Relaxed structures: LiCdInSe3

Films of LiCdInSe3 with (010) faces were cut to different thicknesses. Each has the bulk's composition, and bare surfaces. Indices refer to the conventional cell of the ordered crystal (Cm). The in-plane lattice was held at the bulk's, and all atoms relaxed.

The (010) surface of LiCdInSe3 (Cm), 4.2 Å film, relaxed in HSE06:
12
Lattice="12.7719 -0.0027 0 -0.0109 6.0278 0 0 0 15.1067" pbc="T T F"
Se 12.741 1.611 6.184
Se 8.465 1.713 6.308
Se 4.316 1.624 6.443
In 10.658 2.663 7.119
Cd 2.068 2.68 7.236
Li 6.403 2.689 7.361
Li 0.011 5.704 7.746
Cd 8.448 5.693 7.87
In 4.267 5.679 7.988
Se 10.696 4.636 8.663
Se 2.073 4.728 8.798
Se 6.35 4.626 8.923

The (010) surface of LiCdInSe3 (Cm), 4.2 Å film, relaxed in PBEsol:
12
Lattice="12.6555 -0.0062 0 -0.0124 5.96 0 0 0 15.1067" pbc="T T F"
Se 12.641 1.611 6.138
Se 8.363 1.684 6.281
Se 4.281 1.613 6.438
In 10.555 2.623 7.114
Cd 2.05 2.649 7.255
Li 6.35 2.641 7.431
Li 0.016 5.625 7.676
Cd 8.371 5.626 7.852
In 4.221 5.606 7.992
Se 10.602 4.59 8.669
Se 2.029 4.667 8.826
Se 6.308 4.594 8.968

The (010) surface of LiCdInSe3 (Cm), 4.2 Å film, relaxed in r2SCAN:
12
Lattice="12.7565 -0.0047 0 -0.0118 6.0179 0 0 0 15.1067" pbc="T T F"
Se 12.731 1.615 6.172
Se 8.449 1.711 6.294
Se 4.309 1.624 6.438
In 10.644 2.654 7.121
Cd 2.065 2.672 7.254
Li 6.396 2.674 7.382
Li 0.012 5.686 7.725
Cd 8.438 5.679 7.853
In 4.26 5.666 7.985
Se 10.681 4.63 8.668
Se 2.065 4.722 8.812
Se 6.347 4.627 8.935

The (010) surface of LiCdInSe3 (Cm), 6.3 Å film, relaxed in HSE06:
18
Lattice="12.7719 -0.0027 0 -0.0109 6.0278 0 0 0 17.2133" pbc="T T F"
Se 12.758 1.427 6.306
Se 8.483 1.48 6.301
Se 4.302 1.375 6.369
In 10.631 2.612 6.842
Li 6.336 2.824 6.762
Cd 2.184 2.711 6.887
Li 0.018 0.114 8.607
In 4.345 0.086 8.607
Cd 8.342 0.155 8.607
Se 6.347 4.505 8.607
Se 10.661 4.54 8.607
Se 2.077 4.682 8.607
Cd 2.184 2.711 10.326
In 10.631 2.612 10.371
Li 6.336 2.824 10.451
Se 4.302 1.375 10.845
Se 12.758 1.427 10.907
Se 8.483 1.48 10.912

The (010) surface of LiCdInSe3 (Cm), 6.3 Å film, relaxed in PBEsol:
18
Lattice="12.6555 -0.0062 0 -0.0124 5.96 0 0 0 17.2133" pbc="T T F"
Se 8.395 1.43 6.292
Se 12.651 1.389 6.309
Se 4.26 1.348 6.353
Li 6.281 2.799 6.752
In 10.529 2.58 6.868
Cd 2.164 2.663 6.94
Li 0.004 0.15 8.607
In 4.32 0.096 8.607
Cd 8.272 0.182 8.607
Se 6.312 4.446 8.607
Se 10.553 4.529 8.607
Se 2.042 4.649 8.607
In 10.529 2.58 10.345
Cd 2.164 2.663 10.273
Li 6.281 2.799 10.461
Se 4.26 1.348 10.86
Se 8.395 1.43 10.921
Se 12.651 1.389 10.904

The (010) surface of LiCdInSe3 (Cm), 6.3 Å film, relaxed in r2SCAN:
18
Lattice="12.7565 -0.0047 0 -0.0118 6.0179 0 0 0 17.2133" pbc="T T F"
Se 12.745 1.42 6.307
Se 8.472 1.465 6.292
Se 4.297 1.366 6.36
Li 6.331 2.827 6.739
In 10.616 2.608 6.845
Cd 2.185 2.697 6.911
Li 0.007 0.116 8.607
In 4.349 0.088 8.607
Cd 8.329 0.166 8.607
Se 6.346 4.489 8.607
Se 10.638 4.545 8.607
Se 2.07 4.686 8.607
Cd 2.185 2.697 10.303
In 10.616 2.608 10.368
Li 6.331 2.827 10.475
Se 4.297 1.366 10.854
Se 12.745 1.42 10.906
Se 8.472 1.465 10.921

The (010) surface of LiCdInSe3 (Cm), 8.4 Å film, relaxed in HSE06:
24
Lattice="12.7719 -0.0027 0 -0.0109 6.0278 0 0 0 19.32" pbc="T T F"
Se 12.734 1.44 6.205
Se 8.501 1.497 6.271
Se 4.307 1.415 6.365
Li 6.382 2.762 6.905
Cd 2.119 2.625 7.005
In 10.646 2.572 6.992
Cd 8.398 0.03 8.443
Li 0.014 0.053 8.387
In 4.313 5.988 8.446
Se 10.673 4.528 8.659
Se 2.088 4.626 8.667
Se 6.342 4.452 8.754
Se 12.733 1.437 10.566
Se 4.293 1.516 10.661
Se 8.479 1.611 10.653
Cd 2.007 3.045 10.877
In 10.705 2.972 10.874
Li 6.394 3.066 10.933
In 4.254 5.587 12.328
Cd 8.5 5.638 12.315
Li -0.009 5.777 12.415
Se 10.688 4.427 12.955
Se 2.11 4.513 13.049
Se 6.342 4.456 13.115

The (010) surface of LiCdInSe3 (Cm), 8.4 Å film, relaxed in PBEsol:
24
Lattice="12.6555 -0.0062 0 -0.0124 5.96 0 0 0 19.32" pbc="T T F"
Se 12.63 1.437 6.175
Se 8.409 1.441 6.276
Se 4.265 1.39 6.364
Li 6.327 2.728 6.941
In 10.541 2.529 7.024
Cd 2.102 2.583 7.064
Li 0.012 0.069 8.33
Cd 8.319 0.029 8.46
In 4.283 5.927 8.463
Se 10.58 4.51 8.665
Se 2.048 4.587 8.687
Se 6.294 4.379 8.809
Se 12.628 1.396 10.511
Se 8.382 1.604 10.633
Se 4.258 1.533 10.655
In 10.617 2.944 10.857
Cd 1.985 3.012 10.86
Li 6.333 3.046 10.99
In 4.207 5.512 12.296
Cd 8.423 5.56 12.256
Li -0.007 5.711 12.379
Se 2.075 4.424 13.044
Se 10.587 4.367 12.956
Se 6.297 4.42 13.144

The (010) surface of LiCdInSe3 (Cm), 8.4 Å film, relaxed in r2SCAN:
24
Lattice="12.7565 -0.0047 0 -0.0118 6.0179 0 0 0 19.32" pbc="T T F"
Se 12.722 1.44 6.193
Se 8.487 1.481 6.263
Se 4.301 1.408 6.362
Li 6.376 2.766 6.894
Cd 2.117 2.61 7.032
In 10.629 2.56 6.992
Cd 8.385 0.034 8.446
Li 0.01 0.051 8.369
In 4.315 5.983 8.452
Se 10.658 4.529 8.654
Se 2.082 4.626 8.672
Se 6.338 4.437 8.768
Se 12.722 1.425 10.552
Se 8.466 1.615 10.648
Se 4.286 1.523 10.666
Cd 2.001 3.045 10.874
In 10.699 2.972 10.868
Li 6.383 3.057 10.951
In 4.245 5.571 12.328
Cd 8.489 5.616 12.288
Li -0.008 5.777 12.426
Se 10.673 4.414 12.958
Se 2.102 4.493 13.057
Se 6.338 4.451 13.127

The (010) surface of LiCdInSe3 (Cm), 10.5 Å film, relaxed in HSE06:
30
Lattice="12.7719 -0.0027 0 -0.0109 6.0278 0 0 0 21.4266" pbc="T T F"
Se 12.743 1.388 6.253
Se 8.506 1.457 6.275
Se 4.302 1.344 6.375
Li 6.359 2.739 6.778
In 10.646 2.549 6.943
Cd 2.151 2.608 6.954
Cd 8.375 0.033 8.492
Li 0.022 0.08 8.493
In 4.315 5.978 8.52
Se 6.348 4.426 8.598
Se 10.682 4.53 8.608
Se 2.067 4.621 8.593
Se 12.729 1.415 10.713
Se 4.293 1.46 10.713
Se 8.498 1.547 10.713
In 10.675 2.943 10.713
Cd 2.082 3.015 10.713
Li 6.375 3.069 10.713
Se 6.348 4.426 12.828
Se 10.682 4.53 12.818
Se 2.067 4.621 12.833
Cd 8.375 0.033 12.935
Li 0.022 0.08 12.934
In 4.315 5.978 12.907
In 10.646 2.549 14.484
Cd 2.151 2.608 14.473
Li 6.359 2.739 14.648
Se 4.302 1.344 15.051
Se 12.743 1.388 15.174
Se 8.506 1.457 15.152

The (010) surface of LiCdInSe3 (Cm), 10.5 Å film, relaxed in PBEsol:
30
Lattice="12.6555 -0.0062 0 -0.0124 5.96 0 0 0 21.4266" pbc="T T F"
Se 8.419 1.405 6.281
Se 12.638 1.364 6.256
Se 4.25 1.31 6.372
Li 6.297 2.704 6.776
In 10.543 2.513 6.981
Cd 2.132 2.566 7.021
Cd 8.305 0.042 8.511
Li 0.019 0.107 8.485
In 4.281 5.912 8.536
Se 6.308 4.357 8.607
Se 10.588 4.514 8.621
Se 2.027 4.576 8.625
Se 12.616 1.365 10.713
Se 4.27 1.472 10.713
Se 8.4 1.531 10.713
In 10.581 2.918 10.713
Cd 2.057 2.965 10.713
Li 6.323 3.046 10.713
Se 6.308 4.357 12.82
Se 10.588 4.514 12.806
Se 2.027 4.576 12.802
Cd 8.305 0.042 12.916
Li 0.019 0.107 12.941
In 4.281 5.912 12.89
In 10.543 2.513 14.446
Cd 2.132 2.566 14.405
Li 6.297 2.704 14.651
Se 4.25 1.31 15.055
Se 8.419 1.405 15.146
Se 12.638 1.364 15.171

The (010) surface of LiCdInSe3 (Cm), 10.5 Å film, relaxed in r2SCAN:
30
Lattice="12.7565 -0.0047 0 -0.0118 6.0179 0 0 0 21.4266" pbc="T T F"
Se 8.494 1.442 6.267
Se 12.731 1.384 6.251
Se 4.293 1.333 6.366
Li 6.35 2.741 6.749
In 10.63 2.54 6.947
Cd 2.15 2.594 6.982
Cd 8.362 0.038 8.495
Li 0.017 0.083 8.491
In 4.316 5.969 8.521
Se 6.345 4.408 8.594
Se 10.666 4.533 8.608
Se 2.06 4.62 8.601
Se 12.714 1.406 10.713
Se 4.296 1.467 10.713
Se 8.483 1.546 10.713
In 10.664 2.944 10.713
Cd 2.08 3.006 10.713
Li 6.371 3.064 10.713
Se 6.345 4.408 12.833
Se 10.666 4.533 12.819
Se 2.06 4.62 12.825
Cd 8.362 0.038 12.932
Li 0.017 0.083 12.936
In 4.316 5.969 12.906
Cd 2.15 2.594 14.445
In 10.63 2.54 14.48
Li 6.35 2.741 14.678
Se 4.293 1.333 15.06
Se 8.494 1.442 15.159
Se 12.731 1.384 15.175
